Relaxed point defects in AgCd2GaS4 (Pmn21)

Each is one defect in a periodic cell, named by the atoms that it adds and removes. Nearby atoms may have rearranged, and its site needn't be the most stable one. Unless it was free, the lattice is the bulk crystal's, which may come from another functional.

One S vacancy (Ag6Cd12Ga6S23, charge +2), relaxed in r2SCAN:
47
Lattice="0 6.9257 -6.6309 8.1777 0 -6.6309 -8.1777 -6.9257 -6.6309" pbc="T T T"
Cd 2.118 1.515 -16.834
Ga -0.04 -1.268 -16.562
S -1.94 -2.275 -15.867
S -0.049 0.919 -15.832
Cd -2.11 -2.259 -13.355
Ag -0.027 -5.867 -13.301
Cd 2.093 -2.286 -13.266
Ag -0.06 1.091 -13.322
Ga -4.07 1.217 -13.321
Ga 4.095 1.218 -13.236
Cd 6.215 4.637 -13.234
S -2.181 -4.675 -12.598
S -2.181 2.26 -12.555
Cd 2.21 4.635 -12.553
S -4.088 -0.919 -12.503
S 2.135 2.16 -12.54
S -0.025 -1.246 -12.257
Ga -0.584 -0.935 -10.165
Cd -2.048 -4.728 -10.095
Ag 4.637 -0.802 -10.109
Cd -6.138 -4.631 -9.981
Ag -4.159 -1.013 -9.965
Cd 1.964 2.194 -9.986
Cd -2.02 2.361 -10.045
Ag 4.117 5.851 -9.97
Cd 6.134 2.217 -9.944
S 1.933 4.665 -9.267
S -2.011 -2.297 -9.208
S -6.286 -2.211 -9.159
S -0.074 0.93 -9.125
S -1.813 4.681 -9.136
S -4.083 -5.678 -8.948
S 4.012 1.247 -8.912
S -4.009 1.316 -8.879
Cd 2.093 4.663 -6.7
Cd -2.048 -2.236 -6.645
Ag -0.018 1.149 -6.562
Ga 4.068 1.242 -6.641
S -5.991 -4.715 -5.939
S -4.1 -0.951 -5.869
S 4.213 -0.908 -5.896
S -2.207 2.233 -5.851
S 2.173 2.243 -5.896
S 0.008 -1.213 -5.586
S 0.074 5.689 -5.57
Ga 0.036 -1.175 -3.294
S 0.024 0.97 -2.562

One S vacancy (Ag6Cd12Ga6S23, charge -2), loosely relaxed in r2SCAN:
47
Lattice="0 6.9257 -6.6309 8.1777 0 -6.6309 -8.1777 -6.9257 -6.6309" pbc="T T T"
Ga 0.031 -1.19 -16.684
Cd 1.952 2.307 -16.59
S -1.891 -2.219 -15.978
S -0.002 0.892 -15.723
Cd -1.366 -2.201 -13.361
Cd 1.481 -2.199 -13.365
Ag 0.039 -5.76 -13.291
Ga 3.964 1.108 -13.277
Cd 6.099 4.644 -13.278
Ga -4.019 1.19 -13.213
S -3.817 -1.01 -12.65
Ag 0.014 0.182 -12.627
S -2.163 -4.644 -12.528
S -2.059 2.148 -12.506
S 2.029 2.103 -12.535
Ga -0.048 -0.856 -10.228
Ag -3.966 -1.091 -10.083
Cd -6.093 -4.617 -9.957
Cd -1.945 -4.608 -9.952
Ag 3.991 -1.118 -10.039
Cd 1.979 2.297 -9.961
Cd 6.129 2.271 -9.993
Ag 4.131 5.925 -9.997
Cd -2.03 2.303 -9.937
S -6.213 -2.172 -9.352
S 1.808 -2.176 -9.257
S -1.85 -2.185 -9.205
S 1.932 4.758 -9.213
S -4.049 -5.627 -8.884
S -0.022 1.18 -8.922
S 4.074 1.248 -8.924
S -4.136 1.252 -8.932
Cd 1.978 -2.351 -6.75
Cd -2.186 -2.324 -6.7
Ga 4.128 1.218 -6.635
Cd 2.228 4.71 -6.641
Ag -0.005 1.082 -6.423
S -4.317 -1.074 -5.975
S -5.929 -4.662 -5.887
S 4.026 -0.976 -5.926
S -2.323 2.195 -5.895
S 2.236 2.254 -5.878
S 0.054 5.686 -5.71
S -0.062 -1.319 -5.585
Ga -0.004 -1.205 -3.314
S -1.949 -2.158 -2.569
S 0.017 0.982 -2.607

One S vacancy (Ag6Cd12Ga6S23, charge +1, atomic moments summing to 0.6 μB), relaxed in r2SCAN:
47
Lattice="0 6.9257 -6.6309 8.1777 0 -6.6309 -8.1777 -6.9257 -6.6309" pbc="T T T"
Cd 2.105 1.549 -16.841
Ga -0.002 -1.269 -16.574
S -1.908 -2.278 -15.889
S -0.048 0.908 -15.841
Cd -2.017 -2.243 -13.366
Ag -0.027 -5.859 -13.286
Cd 2.101 -2.273 -13.3
Ag -0.105 0.947 -13.305
Ga -4.047 1.186 -13.311
Ga 4.065 1.211 -13.225
Cd 6.222 4.623 -13.236
S -2.18 -4.678 -12.585
S -4.085 -0.971 -12.549
S 2.095 2.139 -12.534
S -2.173 2.241 -12.525
Cd 2.186 4.611 -12.549
S 0.032 -1.345 -12.22
Ga -1.133 -0.626 -10.38
Cd -2.05 -4.691 -10.069
Ag 4.618 -0.749 -10.093
Ag -3.984 -0.971 -9.995
Cd 1.907 2.155 -9.981
Cd -1.967 2.353 -9.991
Ag 4.12 5.81 -10.008
Cd -6.088 -4.603 -9.94
Cd 6.155 2.212 -9.941
S 1.933 4.655 -9.281
S -6.211 -2.165 -9.208
S -1.964 -2.365 -9.127
S -0.055 0.942 -9.065
S -1.828 4.718 -9.134
S -4.067 -5.738 -8.945
S 4.015 1.308 -8.902
S -4.041 1.372 -8.86
Cd 2.098 4.625 -6.72
Cd -2.043 -2.266 -6.64
Ag -0.012 1.153 -6.551
Ga 4.079 1.244 -6.633
S -5.963 -4.726 -5.957
S -4.087 -0.95 -5.855
S 4.199 -0.929 -5.934
S 2.19 2.228 -5.858
S -2.227 2.229 -5.84
S 0.004 -1.207 -5.565
S 0.087 5.676 -5.591
Ga 0.042 -1.166 -3.285
S 0.052 0.985 -2.555

One S vacancy (Ag6Cd12Ga6S23, charge -1, atomic moments summing to 0.6 μB), relaxed in r2SCAN:
47
Lattice="0 6.9257 -6.6309 8.1777 0 -6.6309 -8.1777 -6.9257 -6.6309" pbc="T T T"
Ga 0.014 -1.189 -16.637
Cd 1.946 2.26 -16.603
S -1.882 -2.23 -15.886
S -0.005 0.898 -15.693
Ag 0.034 -5.767 -13.283
Cd -1.53 -2.099 -13.276
Cd 1.571 -2.121 -13.298
Ga 4.001 1.128 -13.272
Cd 6.107 4.668 -13.293
Ga -4.05 1.231 -13.239
S -3.907 -0.961 -12.606
Ag 0.018 0.153 -12.613
S -2.151 -4.597 -12.536
S -2.053 2.124 -12.535
S 2.036 2.088 -12.547
Ga -0.025 -1.024 -10.159
Cd -1.952 -4.655 -9.969
Cd -6.116 -4.624 -9.969
Ag -4.03 -1.084 -10.045
Ag 4.032 -1.1 -10.037
Cd -2.053 2.295 -9.971
Cd 2.015 2.294 -9.978
Cd 6.144 2.274 -9.994
Ag 4.147 5.897 -9.991
S -6.253 -2.193 -9.267
S 1.836 -2.2 -9.272
S -1.865 -2.205 -9.246
S -1.929 4.738 -9.215
S 1.929 4.74 -9.23
S -0.018 1.069 -9.082
S -4.065 -5.632 -8.901
S 4.086 1.245 -8.929
S -4.131 1.257 -8.927
Cd -2.122 -2.331 -6.7
Cd 1.997 -2.343 -6.727
Cd 2.178 4.711 -6.665
Ga 4.131 1.247 -6.642
Ag 0.001 1.109 -6.545
S -4.25 -1.06 -5.97
S -5.958 -4.604 -5.895
S 4.044 -0.95 -5.923
S -2.281 2.214 -5.908
S 2.221 2.263 -5.893
S 0.041 5.696 -5.662
S -0.038 -1.278 -5.612
Ga 0 -1.204 -3.33
S 0.013 0.968 -2.597

One interstitial S atom (Ag6Cd12Ga6S25, charge -2), loosely relaxed in r2SCAN:
49
Lattice="0 6.9257 -6.6309 8.1777 0 -6.6309 -8.1777 -6.9257 -6.6309" pbc="T T T"
Ga -0.013 -1.205 -16.572
S 0.013 0.97 -16.005
S -1.937 -2.238 -15.885
Ag 0.078 1.227 -13.456
Cd -2.138 -2.213 -13.314
Ga -4.121 1.271 -13.327
Ga 4.22 1.263 -13.341
Cd 6.132 4.706 -13.287
Ag 0.038 -5.825 -13.188
Cd 2.11 -2.073 -13.003
S -2.178 -4.678 -12.582
S -4.184 -0.884 -12.591
S -2.215 2.297 -12.61
S -0.172 -1.069 -12.384
S 2.324 2.151 -12.442
S 2.356 -1.764 -10.385
Ag 4.702 -0.893 -10.267
Cd -1.987 2.248 -10.1
Cd -2.006 -4.538 -10.003
Cd 2.011 -4.262 -9.951
Ga 0.068 -1.35 -10.005
Ag -4.422 -0.81 -10.025
Cd 6.206 2.262 -9.993
Ag 4.087 5.84 -9.999
Cd -6.107 -4.54 -9.916
Cd 1.985 2.115 -9.945
S -2.24 -2.051 -9.701
S -0.057 0.864 -9.193
S 1.967 4.625 -9.221
S -1.744 4.652 -9.152
S -6.331 -2.171 -9.063
S -4.06 -5.674 -8.984
S -4.13 1.5 -8.97
S 4.13 1.266 -8.928
S 0.431 -2.921 -8.202
Cd -1.817 -2.3 -7.105
Ag 0.053 1.06 -6.674
Ga 4.109 1.245 -6.662
Cd 2.053 4.642 -6.699
Cd 2.067 -2.268 -6.478
S -3.726 -0.904 -6.202
S -5.993 -4.655 -5.952
S 4.095 -0.927 -5.926
S 2.216 2.243 -5.86
S -2.089 2.301 -5.905
S 0.027 5.654 -5.6
S 0.031 -1.139 -5.436
Ga 0.101 -1.141 -3.232
S 0.06 1.017 -2.48

One interstitial S atom (Ag6Cd12Ga6S25, charge -1, atomic moments summing to 0.7 μB), loosely relaxed in r2SCAN:
49
Lattice="0 6.9257 -6.6309 8.1777 0 -6.6309 -8.1777 -6.9257 -6.6309" pbc="T T T"
Ga -0.017 -1.208 -16.577
Cd 2.022 2.495 -16.644
S -0.008 0.968 -15.977
S -1.937 -2.238 -15.895
Ag 0.051 1.253 -13.444
Cd -2.129 -2.212 -13.346
Ga 4.175 1.244 -13.313
Ga -4.101 1.28 -13.335
Cd 6.154 4.681 -13.281
Ag 0.007 -5.84 -13.239
Cd 2.066 -2.132 -13.053
S -2.165 -4.651 -12.573
S -4.148 -0.873 -12.581
S -2.198 2.327 -12.614
S -0.151 -1.078 -12.365
S 2.278 2.155 -12.443
S 2.347 -1.816 -10.266
Ag 4.638 -0.886 -10.234
Cd -1.99 2.266 -10.092
Cd -2.012 -4.531 -10.009
Ga 0.004 -1.264 -10.035
Ag -4.416 -0.84 -10.035
Cd 6.208 2.265 -9.995
Ag 4.09 5.856 -9.985
Cd -6.109 -4.554 -9.942
Cd 2.007 2.167 -9.932
S -2.226 -2.039 -9.579
S -0.04 0.9 -9.197
S -1.769 4.658 -9.16
S 1.956 4.66 -9.234
S -6.337 -2.182 -9.081
S -4.056 -5.657 -8.982
S 4.133 1.278 -8.92
S -4.107 1.456 -8.949
S 0.604 -2.866 -8.324
Cd -1.79 -2.262 -7.049
Ag 0.053 1.082 -6.667
Ga 4.119 1.259 -6.652
Cd 2.069 4.667 -6.703
Cd 2.13 -2.264 -6.446
S -3.828 -0.945 -6.133
S -6.006 -4.674 -5.97
S 4.136 -0.91 -5.912
S -2.116 2.269 -5.907
S 2.216 2.255 -5.879
S 0.036 5.663 -5.6
S 0.025 -1.17 -5.495
Ga 0.072 -1.159 -3.263
S 0.06 1 -2.525

One interstitial Ag atom (Ag7Cd12Ga6S24, charge +1), loosely relaxed in r2SCAN:
49
Lattice="0 6.9257 -6.6309 8.1777 0 -6.6309 -8.1777 -6.9257 -6.6309" pbc="T T T"
Ga -0.027 -1.244 -16.618
Cd 1.9 2.137 -16.537
S -1.918 -2.261 -15.875
S -0.114 0.9 -15.808
Cd 1.992 -2.217 -13.403
Ag -0.083 -5.859 -13.323
Cd -2.083 -2.253 -13.344
Ag 0.065 1.08 -13.287
Ga -4.104 1.154 -13.336
Ga 4.096 1.266 -13.282
Cd 6.125 4.688 -13.316
S -2.198 -4.668 -12.553
S -4.105 -0.961 -12.529
S -2.204 2.239 -12.541
S 2.193 2.264 -12.544
S -0.019 -1.24 -12.262
Cd -6.161 -4.669 -10.015
Cd -2.078 -4.653 -10.027
Ga 0.034 -1.245 -9.995
Ag -4.064 -1.062 -9.992
Cd 6.174 2.247 -10.018
Cd 2.053 2.295 -10.003
Ag 4.106 5.812 -10.01
Ag 4.122 -0.997 -9.911
Cd -1.899 2.159 -9.915
S 1.93 -2.283 -9.255
S -6.267 -2.222 -9.284
S -1.892 -2.232 -9.261
S 0.099 0.889 -9.185
S -1.893 4.656 -9.242
S 1.911 4.706 -9.231
S -4.112 -5.703 -8.959
S -4.089 1.266 -8.932
S 4.098 1.292 -8.924
Cd -2.002 -2.2 -6.747
Cd 2.078 -2.234 -6.697
Cd 2.051 4.654 -6.693
Ag 0.005 1.102 -6.64
Ga 4.081 1.222 -6.646
S -6 -4.696 -5.907
S -4.106 -0.93 -5.944
S 4.093 -0.94 -5.917
S 2.18 2.236 -5.917
S -2.17 2.253 -5.928
S 0.022 -1.241 -5.618
S 0.012 5.695 -5.626
Ag -4.104 -3.361 -4.648
Ga 0.013 -1.214 -3.343
S 0.005 0.94 -2.584

One interstitial Cd atom (Ag6Cd13Ga6S24, charge +2), loosely relaxed in r2SCAN:
49
Lattice="0 6.9257 -6.6309 8.1777 0 -6.6309 -8.1777 -6.9257 -6.6309" pbc="T T T"
Ga -0.067 -1.268 -16.63
Cd 1.774 2.019 -16.466
S -1.952 -2.288 -15.902
S -0.234 0.855 -15.756
Cd 1.953 -2.171 -13.465
Cd -2.096 -2.253 -13.375
Ag -0.068 -5.838 -13.326
Ga -4.114 1.153 -13.334
Ga 4.098 1.266 -13.3
Cd 6.13 4.694 -13.315
Ag 0.002 1.123 -13.245
S -2.187 -4.657 -12.567
S 2.188 2.25 -12.578
S -4.108 -0.951 -12.538
S -2.268 2.311 -12.452
S -0.033 -1.221 -12.283
Cd -2.134 -4.639 -10.054
Cd -6.173 -4.661 -10.022
Ga 0.061 -1.282 -10.029
Ag -4.057 -1.033 -10.011
Cd 6.196 2.23 -10.045
Cd 2.088 2.315 -10.041
Ag 4.082 5.822 -10.018
Ag 4.137 -0.944 -9.878
Cd -1.757 2.069 -9.815
S 1.962 -2.358 -9.294
S -6.271 -2.2 -9.322
S -1.883 -2.224 -9.291
S -1.906 4.612 -9.273
S 1.898 4.698 -9.233
S 0.224 0.817 -9.148
S -4.084 1.316 -8.973
S -4.137 -5.701 -8.944
S 4.113 1.314 -8.931
Cd -1.959 -2.162 -6.803
Cd 2.111 -2.237 -6.708
Cd 2.043 4.656 -6.695
Ag 0.032 1.106 -6.601
Ga 4.091 1.23 -6.648
S -4.102 -0.964 -5.963
S -2.165 2.24 -5.961
S 4.102 -0.934 -5.928
S 2.196 2.247 -5.916
S -5.953 -4.622 -5.828
S 0.045 -1.253 -5.635
S 0.011 5.721 -5.636
Cd -4.106 -3.343 -4.452
Ga 0.019 -1.222 -3.363
S 0.007 0.923 -2.582

One interstitial Ga atom (Ag6Cd12Ga7S24, charge +3), loosely relaxed in r2SCAN:
49
Lattice="0 6.9257 -6.6309 8.1777 0 -6.6309 -8.1777 -6.9257 -6.6309" pbc="T T T"
Cd 2.13 2.018 -16.616
Ga -0.047 -1.204 -16.531
S -1.958 -2.269 -15.87
S -0.016 0.974 -15.787
Cd -2.226 -2.269 -13.361
Cd 1.809 -2.408 -13.3
Ag -0.082 1.083 -13.262
Ga -4.142 1.17 -13.252
Ag -0.039 -5.825 -13.234
Ga 3.962 1.424 -13.187
Cd 6.08 4.715 -13.165
S -2.254 -4.692 -12.604
S 2.021 2.451 -12.61
S -4.152 -0.949 -12.442
S -0.177 -1.268 -12.257
S -2.238 2.118 -12.349
S 8.138 5.728 -12.168
S 3.446 -0.644 -12.105
Cd -2.052 -4.753 -10.073
Cd 6.208 2.257 -10.05
Cd 2.162 2.756 -10.126
Ga -0.232 -1.37 -10.022
Ga 2.597 -0.285 -9.984
Ag 4.234 5.994 -10.006
Cd -6.179 -4.654 -9.947
Ag -4.22 -1.098 -9.937
Cd -1.894 2.118 -9.829
S 0.385 0.792 -9.357
S 1.8 -2.282 -9.251
S -2.069 -2.298 -9.164
S -6.334 -2.232 -9.157
S -1.629 4.528 -9.069
S 2.047 4.948 -9.112
S 3.968 1.226 -8.969
S -4.105 -5.605 -8.873
S -4.008 1.173 -8.789
Ag -0.01 1.191 -6.849
Cd -1.655 -2.66 -6.745
Cd 1.959 -2.029 -6.658
Ga 3.987 1.251 -6.583
Cd 1.998 4.692 -6.556
S 4.029 -0.906 -5.905
S -2.205 2.227 -5.924
S 2.092 2.243 -5.874
S -6.023 -4.733 -5.843
S -0.123 -1.087 -5.561
Ag -2.956 -1.529 -4.201
Ga 0.108 -1.136 -3.261
S -0.039 0.983 -2.502

One interstitial Ga atom (Ag6Cd12Ga7S24, charge +2, atomic moments summing to 0.8 μB), loosely relaxed in r2SCAN:
49
Lattice="0 6.9257 -6.6309 8.1777 0 -6.6309 -8.1777 -6.9257 -6.6309" pbc="T T T"
Ga -0.057 -1.265 -16.595
Cd 1.803 2.099 -16.384
S -1.936 -2.312 -15.877
S -0.208 0.866 -15.734
Cd -2.097 -2.265 -13.352
Cd 1.927 -2.124 -13.435
Ag -0.01 -5.825 -13.295
Ga -4.108 1.135 -13.32
Ga 4.093 1.278 -13.282
Ag -0.048 1.139 -13.208
Cd 6.148 4.697 -13.235
S -2.18 -4.678 -12.57
S -4.106 -0.957 -12.511
S 2.174 2.234 -12.54
S -2.303 2.344 -12.41
S -0.062 -1.206 -12.24
Cd -2.112 -4.654 -10.052
Cd -6.154 -4.66 -10.032
Ga -0.006 -1.247 -9.974
Ag -4.089 -1.037 -9.985
Cd 6.177 2.189 -10.001
Cd 2.112 2.27 -9.994
Ag 4.118 5.836 -9.97
Ag 4.112 -1.186 -9.908
Cd -1.81 2.164 -9.741
S -6.276 -2.215 -9.285
S -1.933 -2.233 -9.268
S 1.858 -2.318 -9.203
S -1.83 4.659 -9.166
S 1.95 4.675 -9.211
S 0.165 0.862 -9.134
S 4.118 1.129 -8.955
S -4.125 -5.688 -8.923
S -4.091 1.295 -8.944
Cd -1.938 -2.126 -6.783
Ga 4.108 1.186 -6.663
Cd 2.049 4.642 -6.677
Cd 2.098 -2.243 -6.64
Ag 0.031 1.102 -6.586
S -4.103 -0.966 -5.966
S 4.105 -0.949 -5.875
S -2.167 2.234 -5.919
S 2.221 2.226 -5.925
S -5.911 -4.588 -5.778
S 0.044 -1.24 -5.573
S 0.041 5.737 -5.598
Ga -4.111 -3.372 -4.603
Ga 0.065 -1.217 -3.297
S 0.044 0.941 -2.55

S in place of one Ag atom (Ag5Cd12Ga6S25, charge +1), loosely relaxed in r2SCAN:
48
Lattice="0 6.9257 -6.6309 8.1777 0 -6.6309 -8.1777 -6.9257 -6.6309" pbc="T T T"
Cd 2.099 2.266 -16.694
Ga -0.051 -1.133 -16.45
S -1.913 -2.278 -15.805
S 0.107 0.983 -15.707
Cd 5.968 4.691 -13.469
Cd 2.13 -2.324 -13.377
Cd -2.029 -2.267 -13.272
Ga -3.998 1.193 -13.265
Ga 4.138 1.228 -13.305
Ag 0.108 0.974 -13.158
S -0.489 -5.79 -12.644
S -2.075 2.209 -12.59
S -4.064 -0.982 -12.474
S 2.238 2.209 -12.527
S -2.357 -4.869 -12.257
S 0.052 -1.383 -12.232
S 7.908 6.031 -12.194
Cd -6.132 -4.702 -9.994
Ga 0.032 -1.236 -9.952
Ag 4.087 -1.079 -10.019
Cd 2.058 2.238 -10.004
Cd 6.256 2.212 -10.036
Cd -1.975 2.252 -10.04
Ag 4.13 5.798 -9.997
Ag -4.112 -1.062 -9.917
Cd -1.961 -4.651 -9.622
S -6.312 -2.232 -9.308
S -1.891 4.702 -9.321
S 1.89 4.692 -9.304
S -1.913 -2.188 -9.214
S 1.935 -2.25 -9.248
S 0.034 0.933 -9.238
S 4.14 1.257 -8.953
S -4.084 -5.746 -8.907
S -4.037 1.28 -8.942
Cd 2.149 4.76 -6.834
Cd -2.067 -2.251 -6.657
Cd 1.989 -2.347 -6.725
Ag 0.026 1.133 -6.697
Ga 3.93 1.122 -6.727
S -5.874 -4.723 -5.938
S 3.977 -0.983 -5.907
S -4.091 -0.932 -5.927
S -2.146 2.312 -5.942
S 2.182 2.352 -5.932
S 0.008 -1.208 -5.684
Ga 0.006 -1.159 -3.419
S 0.058 0.928 -2.608

S in place of one Cd atom (Ag6Cd11Ga6S25, charge +2), loosely relaxed in r2SCAN:
48
Lattice="0 6.9257 -6.6309 8.1777 0 -6.6309 -8.1777 -6.9257 -6.6309" pbc="T T T"
S 2.253 2.122 -16.698
Ga -0.016 -1.284 -16.553
S -1.936 -2.281 -15.868
S -0.021 0.862 -15.787
Cd -2.063 -2.363 -13.34
Cd 1.988 -2.147 -13.257
Ag 0.047 1.046 -13.33
Cd 6.117 4.722 -13.285
Ag 0.005 -5.892 -13.222
Ga -3.911 1.068 -13.232
Ga 3.98 1.264 -13.158
S -2.119 2.263 -12.58
S -2.172 -4.737 -12.48
S -4.065 -1.038 -12.482
S 2.104 2.299 -12.53
S -0.069 -1.253 -12.225
Cd 6.14 2.223 -10.052
Cd -1.932 2.399 -10.079
Cd -6.163 -4.703 -9.997
Ag 4.117 -0.997 -9.991
Ag 4.101 5.861 -9.962
Cd -2.038 -4.689 -9.941
Ag -4.102 -1.235 -9.944
Ga -0.012 -1.187 -9.948
Cd 1.974 2.282 -9.939
S 1.963 -2.059 -9.254
S -1.903 -2.235 -9.202
S -0.082 0.967 -9.181
S -4.253 1.257 -9.209
S 1.908 4.717 -9.215
S -1.926 4.751 -9.205
S -6.278 -2.287 -9.139
S 4.069 1.291 -8.92
S -4.126 -5.679 -8.833
Cd -2.011 -2.193 -6.68
Cd 2.041 -2.173 -6.723
Cd 2.057 4.628 -6.694
Ag 0.019 1.105 -6.638
Ga 4.092 1.201 -6.632
S -4.106 -0.922 -5.956
S -2.234 2.238 -6.016
S 4.076 -0.946 -5.868
S 2.191 2.223 -5.883
S 0.006 -1.208 -5.565
S 0.041 5.657 -5.567
S -5.863 -4.805 -5.528
Ga 0.012 -1.178 -3.289
S -0.013 0.981 -2.501

S in place of one Cd atom (Ag6Cd11Ga6S25, charge +1, atomic moments summing to 0.7 μB), relaxed in r2SCAN:
48
Lattice="0 6.9257 -6.6309 8.1777 0 -6.6309 -8.1777 -6.9257 -6.6309" pbc="T T T"
S 2.374 2.039 -16.753
Ga -0.052 -1.234 -16.525
S -1.95 -2.305 -15.865
S -0.085 0.877 -15.757
Cd -2.046 -2.347 -13.334
Ag 0.04 1.026 -13.292
Cd 6.114 4.726 -13.279
Ag 0.015 -5.895 -13.218
Cd 2.013 -2.203 -13.221
Ga -3.925 1.085 -13.248
Ga 3.996 1.268 -13.221
S -2.118 2.258 -12.575
S 2.13 2.302 -12.557
S -2.169 -4.729 -12.485
S -4.062 -1.034 -12.501
S -0.049 -1.269 -12.202
Cd 6.135 2.214 -10.052
Cd -1.953 2.421 -10.066
Cd -6.175 -4.665 -9.985
Ag -4.115 -1.28 -9.956
Ag 4.066 -1.007 -10.006
Cd 1.988 2.269 -9.973
Cd -2.034 -4.688 -9.939
Ga -0.01 -1.169 -9.922
Ag 4.1 5.854 -9.947
S -1.907 -2.233 -9.2
S 1.913 -2.057 -9.216
S -0.08 1.004 -9.198
S -4.116 1.199 -9.201
S 1.891 4.708 -9.216
S -6.312 -2.267 -9.12
S -4.142 -5.676 -8.853
S 4.067 1.302 -8.912
Cd -2.027 -2.211 -6.683
Cd 2.028 -2.157 -6.723
Ag 0.023 1.102 -6.655
Cd 2.053 4.637 -6.688
Ga 4.098 1.207 -6.63
S -4.101 -0.907 -5.958
S -2.227 2.241 -6.01
S 4.074 -0.939 -5.856
S 2.193 2.226 -5.877
S -5.819 -4.783 -5.61
S -0.013 -1.204 -5.557
S 0.031 5.646 -5.55
Ga -0.002 -1.175 -3.285
S -1.949 -2.148 -2.57
S -0.012 0.983 -2.501

S in place of one Ga atom (Ag6Cd12Ga5S25, charge +3), loosely relaxed in r2SCAN:
48
Lattice="0 6.9257 -6.6309 8.1777 0 -6.6309 -8.1777 -6.9257 -6.6309" pbc="T T T"
Cd 1.956 2.088 -16.667
Ga 0.038 -1.253 -16.564
S -1.884 -2.25 -15.838
S -0.013 0.877 -15.704
Ag -0.04 -5.881 -13.292
Cd 2.121 -2.37 -13.326
Cd -2.205 -2.33 -13.34
Ga -4.083 1.199 -13.262
Ga 4.057 1.243 -13.282
Ag -0.016 0.977 -13.179
Cd 6.151 4.661 -13.243
S -2.172 2.248 -12.56
S -2.192 -4.732 -12.544
S -4.097 -0.945 -12.464
S 2.136 2.218 -12.517
S -0.025 -1.364 -12.089
Ag 4.463 -0.89 -10.137
Cd -2.018 -4.88 -10.041
Cd -6.161 -4.662 -10.015
S -0.014 -1.367 -9.994
Cd 6.124 2.246 -9.984
Cd -2.08 2.344 -10.03
Ag 4.185 5.902 -9.965
Ag -4.013 -1.029 -9.903
Cd 2.009 2.36 -9.948
S -1.8 -2.287 -9.328
S 1.666 -2.24 -9.324
S -6.2 -2.223 -9.21
S -1.864 4.722 -9.151
S 1.967 4.796 -9.223
S -0.054 1.206 -9.061
S -4.107 -5.647 -8.905
S 4.038 1.242 -8.936
S -4.122 1.32 -8.925
Ag -0.034 1.068 -6.673
Ga 4.064 1.186 -6.662
Cd 2.06 4.67 -6.679
Cd -2.051 -2.244 -6.606
Cd 2.045 -2.259 -6.456
S -4.121 -0.95 -5.955
S -6.025 -4.75 -5.902
S 4.09 -0.97 -5.898
S -2.192 2.211 -5.905
S 2.157 2.212 -5.932
S -0.024 -1.15 -5.558
S 0.031 5.685 -5.566
Ga 0.021 -1.154 -3.253
S -0.005 1.006 -2.547

S in place of one Ga atom (Ag6Cd12Ga5S25, charge +1), loosely relaxed in r2SCAN:
48
Lattice="0 6.9257 -6.6309 8.1777 0 -6.6309 -8.1777 -6.9257 -6.6309" pbc="T T T"
Cd 2.04 2.142 -16.613
Ga -0.04 -1.204 -16.543
S -1.922 -2.227 -15.765
S -0.021 0.95 -15.757
Ag -0.023 -5.87 -13.313
Cd 2.174 -2.31 -13.274
Ga -4.112 1.204 -13.273
Ga 4.105 1.233 -13.26
Cd 6.13 4.68 -13.299
Cd -2.169 -2.301 -13.239
Ag 0.009 1.06 -13.213
S -2.194 2.221 -12.558
S 2.184 2.245 -12.552
S -2.17 -4.71 -12.497
S -4.138 -0.941 -12.484
S 0.056 -1.286 -12.008
Cd -6.175 -4.687 -9.988
Ag 4.247 -1.019 -9.968
Cd -2.031 2.255 -10.026
Cd 2.078 2.337 -9.999
Cd 6.156 2.285 -9.984
Ag 4.127 5.832 -9.993
Cd -2.075 -4.695 -9.943
S 0.114 -1.31 -9.929
Ag -4.277 -1.083 -9.938
S 2.093 -2.25 -9.335
S -2.128 -2.249 -9.276
S 0.045 1.09 -9.173
S -1.869 4.659 -9.211
S 1.925 4.749 -9.227
S -6.357 -2.27 -9.146
S -4.136 -5.709 -8.907
S -4.064 1.237 -8.905
S 4.093 1.281 -8.905
Cd -2.06 -2.268 -6.74
Cd 2.065 -2.241 -6.707
Ag 0.006 1.09 -6.686
Cd 2.02 4.665 -6.686
Ga 4.083 1.224 -6.628
S -6.026 -4.717 -5.883
S -4.065 -0.931 -5.876
S 4.082 -0.948 -5.907
S -2.17 2.249 -5.896
S 2.179 2.24 -5.893
S -0.004 -1.25 -5.647
S -0.004 5.686 -5.551
Ga 0.007 -1.213 -3.356
S -0.024 0.936 -2.585

S in place of one Ga atom (Ag6Cd12Ga5S25, charge +2, atomic moments summing to 0.7 μB), loosely relaxed in r2SCAN:
48
Lattice="0 6.9257 -6.6309 8.1777 0 -6.6309 -8.1777 -6.9257 -6.6309" pbc="T T T"
Cd 1.977 2.048 -16.661
Ga 0.031 -1.259 -16.557
S -1.887 -2.249 -15.822
S -0.013 0.869 -15.7
Ag -0.025 -5.885 -13.303
Cd 2.118 -2.369 -13.308
Cd -2.197 -2.344 -13.325
Ga -4.08 1.193 -13.265
Ga 4.064 1.24 -13.284
Cd 6.145 4.667 -13.264
Ag -0.023 0.952 -13.16
S -2.173 2.24 -12.556
S -2.194 -4.744 -12.545
S -4.091 -0.947 -12.465
S 2.137 2.215 -12.542
S -0.023 -1.398 -12.082
Ag 4.438 -0.845 -10.136
Cd -2.022 -4.896 -10.041
Cd -6.161 -4.66 -9.995
S -0.013 -1.387 -9.965
Cd 6.116 2.255 -9.978
Cd -2.069 2.369 -10.022
Cd 2.022 2.407 -9.98
Ag 4.187 5.891 -10.004
Ag -4.02 -1.064 -9.915
S -1.819 -2.342 -9.311
S 1.685 -2.294 -9.324
S -6.213 -2.226 -9.191
S -1.879 4.752 -9.169
S 1.967 4.823 -9.22
S -0.027 1.321 -9.021
S -4.11 -5.654 -8.902
S -4.093 1.298 -8.927
S 4.021 1.281 -8.927
Ga 4.054 1.191 -6.656
Cd 2.058 4.674 -6.68
Cd -2.045 -2.252 -6.629
Ag -0.017 1.119 -6.613
Cd 2.026 -2.262 -6.545
S -4.115 -0.954 -5.953
S -6.013 -4.754 -5.897
S 4.07 -0.973 -5.926
S -2.216 2.236 -5.89
S 2.179 2.24 -5.898
S -0.02 -1.18 -5.581
S 0.023 5.674 -5.559
Ga 0.024 -1.154 -3.28
S -0.015 1.002 -2.565
